Relaxed structures from a DFT study of interstitial F in amorphous In-Ga-Zn oxide (In:Ga:Zn = 2:3:1)

They can include metastable forms and reference structures, such as a clean host or a free molecule. Learned potentials proposed many of the starting structures, and made any amorphous part.

A periodic cell (FGa36In24O102Zn12, charge -1), relaxed in r2SCAN:
175
Lattice="13.0269 0 0 0 13.0269 0 0 0 13.0269" pbc="T T T"
O 9.504 1.703 0.038
O 0.767 0.567 0.07
O 6.495 6.147 0.143
Ga 9.531 8.748 0.239
Ga 3.832 9.729 0.235
O 11.233 9.614 0.423
O 5.501 10.716 0.505
Ga 9.925 0.025 0.586
O 3.049 8.051 0.563
O 3.251 0.206 0.758
Ga 1.914 11.947 0.898
O 8.426 12.067 0.925
Ga 4.857 12.411 1.022
In 4.381 3.973 1.111
O 6.04 2.586 1.175
Zn 6.74 9.268 1.16
In 9.972 3.351 1.314
O 12.037 2.891 1.442
O 2.493 3.114 1.387
Ga 12.603 4.763 1.45
O 0.532 6.386 1.389
O 3.322 10.89 1.838
In 12.698 0.913 1.884
Ga 6.556 6.306 2.005
O 9.321 8.139 1.952
O 0.395 11.773 1.956
O 5.688 7.957 2.069
O 10.747 0.308 2.243
O 10.82 5.134 2.232
Zn 3.765 7.383 2.201
In 12.371 9.989 2.225
O 6.032 12.964 2.379
Ga 7.535 11.836 2.546
O 8.135 5.563 2.564
Ga 6.692 1.704 2.653
O 8.551 2.481 2.688
O 5.352 5.017 2.687
Ga 9.716 6.531 2.864
Ga 1.754 3.051 3.046
O 2.86 5.89 2.998
O 7.434 10.026 2.956
O 0.909 8.961 3.066
O 0.481 4.367 3.205
O 1.08 1.344 3.332
In 1.04 6.847 3.406
O 10.729 10.248 3.487
Ga 9.081 9.315 3.684
In 2.72 10.187 3.657
O 3.658 8.353 3.927
O 8.163 12.807 3.916
In 9.754 1.124 4.027
Ga 4.067 5.001 4.042
O 6.153 2.634 4.104
In 7.865 4.066 4.07
O 12.143 6.573 4.084
Zn 5.629 9.02 4.121
O 3.181 3.361 4.249
In 11.757 4.512 4.345
F 6.638 7.173 4.311
O 9.591 7.639 4.381
O 11.233 2.463 4.643
O 4.713 10.775 4.624
O 9.714 4.864 4.902
O 1.517 11.165 4.943
In 1.145 0.168 5.076
Zn 11.49 7.953 5.135
Zn 11.156 11.176 5.129
O 3.322 0.443 5.208
O 8.654 10.096 5.449
O 8.55 2.244 5.528
O 4.302 5.853 5.642
O 1.594 7.13 5.583
Ga 4.683 12.303 5.607
Ga 3.181 2.205 5.688
O 6.873 4.75 5.738
Ga 3.414 7.688 5.693
O 9.968 12.672 5.795
O 12.453 12.502 5.932
Zn 9.167 6.346 6.037
In 7.947 12.114 5.971
O 6.183 0.234 6.067
O 5.223 8.229 6.113
O 11.971 9.588 6.081
O 1.391 2.003 6.167
In 6.569 2.416 6.179
Ga 6.245 6.491 6.169
In 10.166 3.172 6.412
O 12.151 4.344 6.612
In 0.964 10.033 6.61
O 2.895 9.232 6.725
O 10.808 7.154 6.816
O 7.78 7.398 6.835
O 4.496 2.693 6.889
Ga 7.925 9.197 6.923
O 1.98 4.526 7.048
Ga 11.192 0.083 7.125
Ga 0.579 3.32 7.146
Ga 1.45 6.285 7.205
Ga 4.714 9.697 7.198
O 6.534 10.396 7.185
O 4.281 11.614 7.403
In 4.054 4.825 7.609
O 11.011 1.768 7.741
O 9.46 4.677 7.75
O 5.831 5.854 7.936
O 1.223 11.668 7.94
O 3.074 6.727 8.015
In 11.043 8.883 7.962
O 8.11 12.588 8.119
O 7.089 2.775 8.215
In 11.298 5.708 8.235
O 9.127 9.578 8.321
O 0.199 6.686 8.447
Zn 6.148 11.879 8.527
Ga 2.916 12.116 8.541
O 11.198 11.866 8.558
O 2.871 0.964 8.675
Ga 4.509 1.922 8.699
O 12.938 9.441 8.659
O 0.374 2.85 8.908
Ga 8.226 4.036 8.945
O 4.764 8.974 8.954
Ga 12.899 11.485 9.216
O 5.594 0.608 9.251
O 4.122 3.594 9.317
In 7.622 1.151 9.549
Zn 11.215 2.543 9.493
Ga 3.576 7.675 9.491
In 9.224 11.404 9.477
Ga 6.367 6.397 9.572
O 10.74 7.396 9.583
Ga 1.439 1.554 9.662
Ga 0.354 7.961 9.793
O 9.259 2.692 9.879
O 11.505 4.659 10.008
O 0.353 0.12 10.113
O 7.174 7.965 10.124
O 3.121 11.338 10.122
O 7.647 5.239 10.21
O 6.739 10.891 10.216
Zn 9.103 8.297 10.287
O 2.109 8.493 10.299
O 4.637 6.391 10.411
Ga 5.907 9.3 10.41
O 10.118 10.03 10.826
Ga 1.937 10.285 10.92
O 0.057 10.673 10.934
O 8.587 12.806 10.91
O 1.661 5.418 10.976
In 0.174 3.883 11.073
In 3.45 4.365 11.093
O 1.857 2.535 11.183
O 11.874 2.179 11.272
O 7.132 2.396 11.293
In 11.223 6.265 11.457
O 12.903 7.581 11.513
Ga 12.546 0.57 11.732
Ga 8.901 2.752 11.699
O 4.784 8.851 11.795
Ga 11.493 10.571 11.898
O 9.503 7.255 12.12
Zn 8.059 5.767 12.161
In 7.283 11.623 12.151
O 4.295 2.808 12.267
Zn 4.874 6.974 12.412
O 11.257 12.384 12.417
Ga 5.878 1.884 12.478
O 5.828 0.081 12.567
O 9.264 4.321 12.583
O 12.306 4.927 12.64
In 1.579 6.707 12.676
O 2.246 10.575 12.664
O 7.974 9.595 12.77
Zn 2.5 1.785 12.923
O 3.628 5.504 12.904

A periodic cell (FGa36In24O102Zn12, charge -1), relaxed in HSE06:
175
Lattice="13.0269 0 0 0 13.0269 0 0 0 13.0269" pbc="T T T"
O 9.512 1.705 0.031
O 0.762 0.584 0.083
O 6.516 6.174 0.146
Ga 9.531 8.747 0.24
Ga 3.822 9.71 0.244
O 11.232 9.621 0.414
O 5.473 10.713 0.526
Ga 9.942 0.038 0.588
O 3.048 8.018 0.553
O 3.259 0.159 0.763
Ga 1.928 11.902 0.92
O 8.442 12.084 0.903
Ga 4.89 12.422 0.997
In 4.38 3.951 1.105
O 6.038 2.585 1.159
Zn 6.735 9.288 1.174
In 9.97 3.351 1.306
O 12.021 2.891 1.436
O 2.515 3.085 1.408
O 0.535 6.364 1.386
Ga 12.579 4.763 1.453
In 12.702 0.92 1.881
O 9.339 8.135 1.947
O 3.271 10.822 1.853
O 0.381 11.764 1.931
Ga 6.541 6.302 2.002
O 5.687 7.959 2.083
O 10.758 0.326 2.243
O 10.803 5.134 2.24
Zn 3.764 7.38 2.21
In 12.363 9.992 2.214
O 6.062 12.982 2.354
Ga 7.566 11.859 2.529
Ga 6.702 1.726 2.643
O 8.112 5.576 2.598
O 8.555 2.497 2.684
O 5.312 5.03 2.666
Ga 9.699 6.533 2.863
O 7.479 10.056 2.929
O 2.836 5.902 3.016
Ga 1.749 3.046 3.053
O 0.874 8.953 3.071
O 0.461 4.344 3.196
O 1.067 1.34 3.338
In 1.028 6.851 3.401
O 10.744 10.248 3.491
Ga 9.092 9.33 3.682
In 2.697 10.169 3.678
O 3.632 8.348 3.942
O 8.187 12.82 3.905
In 9.755 1.143 4.023
Ga 4.046 5.005 4.041
O 6.173 2.645 4.101
In 7.882 4.069 4.088
O 12.159 6.557 4.1
Zn 5.589 9.008 4.146
O 3.174 3.361 4.254
F 6.623 7.193 4.333
In 11.756 4.515 4.351
O 9.602 7.653 4.372
O 11.216 2.481 4.646
O 4.698 10.774 4.622
O 9.72 4.874 4.911
O 1.509 11.169 4.948
In 1.157 0.173 5.078
Zn 11.495 7.949 5.136
Zn 11.178 11.182 5.133
O 3.327 0.443 5.221
O 8.631 10.109 5.445
O 8.553 2.262 5.521
O 4.299 5.841 5.644
O 1.595 7.107 5.59
Ga 4.685 12.294 5.613
Ga 3.188 2.205 5.69
O 6.881 4.756 5.739
Ga 3.399 7.678 5.706
O 9.977 12.677 5.789
O 12.46 12.531 5.923
O 6.194 0.225 6.039
Zn 9.169 6.366 6.034
In 7.962 12.126 5.955
O 5.195 8.219 6.133
O 11.986 9.589 6.089
O 1.401 2.005 6.166
In 6.575 2.412 6.173
Ga 6.241 6.489 6.175
In 10.164 3.184 6.41
O 12.161 4.34 6.614
In 0.964 10.046 6.62
O 2.876 9.231 6.729
O 10.815 7.152 6.821
O 7.774 7.412 6.827
O 4.503 2.691 6.891
Ga 7.921 9.21 6.924
Ga 11.198 0.102 7.112
Ga 0.585 3.316 7.149
O 1.985 4.519 7.072
Ga 1.452 6.275 7.211
Ga 4.699 9.689 7.212
O 6.516 10.38 7.196
O 4.271 11.61 7.403
In 4.055 4.827 7.614
O 10.993 1.778 7.732
O 9.484 4.67 7.764
O 5.824 5.855 7.936
O 1.22 11.666 7.948
O 3.072 6.719 8.02
In 11.049 8.873 7.957
O 8.109 12.577 8.104
O 7.125 2.769 8.195
In 11.31 5.709 8.233
O 9.148 9.593 8.302
O 0.203 6.691 8.446
Zn 6.157 11.865 8.536
Ga 2.913 12.122 8.542
O 11.21 11.898 8.554
O 2.867 0.967 8.69
Ga 4.499 1.922 8.696
O 12.924 9.445 8.66
O 0.368 2.837 8.901
Ga 8.24 4.033 8.948
O 4.752 8.979 8.968
O 5.605 0.62 9.222
Ga 12.898 11.494 9.22
O 4.119 3.594 9.319
In 9.254 11.419 9.447
In 7.625 1.151 9.528
Zn 11.214 2.553 9.489
Ga 3.575 7.671 9.49
Ga 6.365 6.398 9.569
O 10.75 7.403 9.578
Ga 1.431 1.558 9.672
Ga 0.357 7.971 9.784
O 9.258 2.693 9.89
O 11.523 4.679 10.009
O 0.361 0.117 10.126
O 7.173 7.966 10.113
O 3.101 11.349 10.121
O 7.643 5.237 10.198
O 6.716 10.885 10.235
Zn 9.109 8.311 10.284
O 2.108 8.503 10.277
O 4.639 6.397 10.404
Ga 5.901 9.29 10.421
O 10.117 10.056 10.814
Ga 1.934 10.285 10.918
O 0.053 10.672 10.929
O 8.584 12.799 10.868
O 1.657 5.391 11.021
In 0.157 3.881 11.097
In 3.431 4.329 11.1
O 1.844 2.538 11.189
O 11.889 2.177 11.26
O 7.128 2.377 11.279
In 11.246 6.289 11.444
O 12.927 7.574 11.505
Ga 12.557 0.576 11.739
Ga 8.884 2.747 11.702
O 4.795 8.842 11.814
Ga 11.487 10.583 11.894
O 9.524 7.263 12.109
In 7.314 11.623 12.132
Zn 8.068 5.775 12.152
O 4.284 2.773 12.264
Zn 4.878 6.954 12.403
O 11.265 12.394 12.416
Ga 5.878 1.876 12.465
O 5.856 0.072 12.552
O 9.222 4.302 12.605
O 12.27 4.931 12.644
In 1.579 6.694 12.687
O 2.25 10.559 12.657
O 7.982 9.607 12.779
Zn 2.498 1.759 12.938
O 3.653 5.465 12.89
